Relaxed structures from a DFT study of these cases:
- an inhibitor layer of trimethoxy(phenyl)silane (bound by SiPh(OMe)3 → SiC9H13O3* + ½ H2) on bare Cu(111)
- a full inhibitor layer of trimethoxy(phenyl)silane (bound by SiPh(OMe)3 → SiC9H13O3* + ½ H2) on bare Cu(111)

They can include metastable forms and reference structures, such as a clean host or a free molecule. Learned potentials proposed many of the starting structures, and made any amorphous part.

A slab (C18Cu108H26O6Si2), relaxed in r2SCAN+rVV10 with the first 54 atoms held:
160
Lattice="13.0813 0 0 -6.5407 11.3288 0 0 0 27.5" pbc="T T F"
Cu 2.907 0 6
Cu 7.267 0 6
Cu 11.628 0 6
Cu 0.727 1.259 6
Cu 5.087 1.259 6
Cu 9.448 1.259 6
Cu -1.454 2.518 6
Cu 2.907 2.518 6
Cu 7.267 2.518 6
Cu 0.727 3.776 6
Cu 5.087 3.776 6
Cu 9.448 3.776 6
Cu -1.454 5.035 6
Cu 2.907 5.035 6
Cu 7.267 5.035 6
Cu -3.634 6.294 6
Cu 0.727 6.294 6
Cu 5.087 6.294 6
Cu -1.454 7.553 6
Cu 2.907 7.553 6
Cu 7.267 7.553 6
Cu -3.634 8.811 6
Cu 0.727 8.811 6
Cu 5.087 8.811 6
Cu -5.814 10.07 6
Cu -1.453 10.07 6
Cu 2.907 10.07 6
Cu 1.454 0 8.055
Cu 5.814 0 8.055
Cu 10.174 0 8.055
Cu -0.727 1.259 8.055
Cu 3.634 1.259 8.055
Cu 7.994 1.259 8.055
Cu 1.454 2.518 8.055
Cu 5.814 2.518 8.055
Cu 10.174 2.518 8.055
Cu -0.727 3.776 8.055
Cu 3.634 3.776 8.055
Cu 7.994 3.776 8.055
Cu -2.907 5.035 8.055
Cu 1.454 5.035 8.055
Cu 5.814 5.035 8.055
Cu -0.727 6.294 8.055
Cu 3.634 6.294 8.055
Cu 7.994 6.294 8.055
Cu -2.907 7.553 8.055
Cu 1.454 7.553 8.055
Cu 5.814 7.553 8.055
Cu -5.087 8.811 8.055
Cu -0.727 8.811 8.055
Cu 3.634 8.811 8.055
Cu -2.907 10.07 8.055
Cu 1.454 10.07 8.055
Cu 5.814 10.07 8.055
Cu 2.161 1.242 10.104
Cu 6.534 1.245 10.098
Cu 10.884 1.248 10.09
Cu -0.013 2.497 10.117
Cu 4.36 2.5 10.088
Cu 8.709 2.51 10.081
Cu 10.896 3.737 10.119
Cu 2.176 3.763 10.087
Cu 6.538 3.76 10.086
Cu -0.012 5.024 10.085
Cu 4.351 5.02 10.09
Cu 8.72 5.05 10.118
Cu -2.198 6.287 10.122
Cu 2.176 6.283 10.102
Cu 6.528 6.272 10.08
Cu -0.022 7.538 10.113
Cu 4.35 7.54 10.087
Cu 8.704 7.541 10.082
Cu -2.193 8.787 10.121
Cu 2.179 8.795 10.087
Cu 6.531 8.809 10.092
Cu -4.369 10.034 10.133
Cu -0.003 10.056 10.091
Cu 4.363 10.089 10.123
Cu -2.185 11.317 10.092
Cu 2.171 11.315 10.086
Cu 6.53 11.32 10.135
Cu 5.091 1.247 12.139
Cu 9.37 1.258 12.105
Cu 2.928 2.513 12.106
Cu 7.245 2.512 12.138
Cu 0.739 3.781 12.104
Cu 5.083 3.77 12.122
Cu 9.411 3.773 12.114
Cu -1.456 4.975 12.103
Cu 2.91 5.016 12.139
Cu 7.229 5.01 12.131
Cu 0.734 6.26 12.122
Cu 5.062 6.277 12.128
Cu 2.903 7.544 12.139
Cu 7.186 7.516 12.081
Cu 0.74 8.81 12.118
Cu 5.05 8.81 12.111
Cu -1.446 10.067 12.116
Cu 2.885 10.065 12.124
Cu -3.615 11.286 12.115
Cu 0.712 11.313 12.144
Cu 11.575 0.032 12.217
Cu 0.79 1.249 12.16
Cu 11.597 2.464 12.204
Cu 9.39 6.31 12.202
Cu -1.394 7.522 12.177
Cu -3.658 8.746 12.185
Cu 7.245 10.025 12.164
C -3.389 7.49 13.937
C 11.958 1.295 13.956
O 0.309 1.269 14.281
O -1.961 7.431 14.258
H -3.771 8.444 14.331
H 11.554 2.217 14.4
H 11.447 0.47 14.473
H 9.149 6.71 14.486
H 2.658 2.508 14.747
H 6.509 8.028 14.718
O 7.202 9.946 14.694
H 9.478 4.161 14.751
H 5.096 2.882 14.9
H 2.999 8.848 15.036
C 3.308 1.696 15.068
H 0.547 8.691 15.057
C 4.681 1.911 15.152
C 1.138 7.788 15.188
C 2.526 7.881 15.174
Si 0.945 0.12 15.273
O -1.756 4.893 15.331
C 0.499 6.548 15.338
C 3.299 6.733 15.312
H 4.381 6.797 15.282
C 2.757 0.441 15.361
Si -1.34 6.467 15.436
C 6.489 8.907 15.368
C 5.526 0.871 15.529
H 3.289 4.599 15.548
C 1.296 5.401 15.466
C 2.683 5.493 15.456
H 5.45 9.198 15.54
H 6.597 1.032 15.562
H 0.821 4.428 15.554
C 10.057 4.339 15.665
C -2.918 10.743 15.764
C -1.547 10.953 15.843
H -3.309 9.76 16.01
H -0.899 10.139 16.147
H 10.217 3.384 16.17
H 9.489 5.001 16.327
H 6.963 8.676 16.324
O 0.178 0.172 16.715
O -1.959 7.11 16.811
H -0.412 2.164 16.876
C 0.106 1.389 17.451
H 1.106 1.751 17.71
C -1.618 6.594 18.091
H -1.827 5.521 18.159
H -0.558 6.758 18.307
H -0.449 1.194 18.368
H -2.216 7.116 18.836
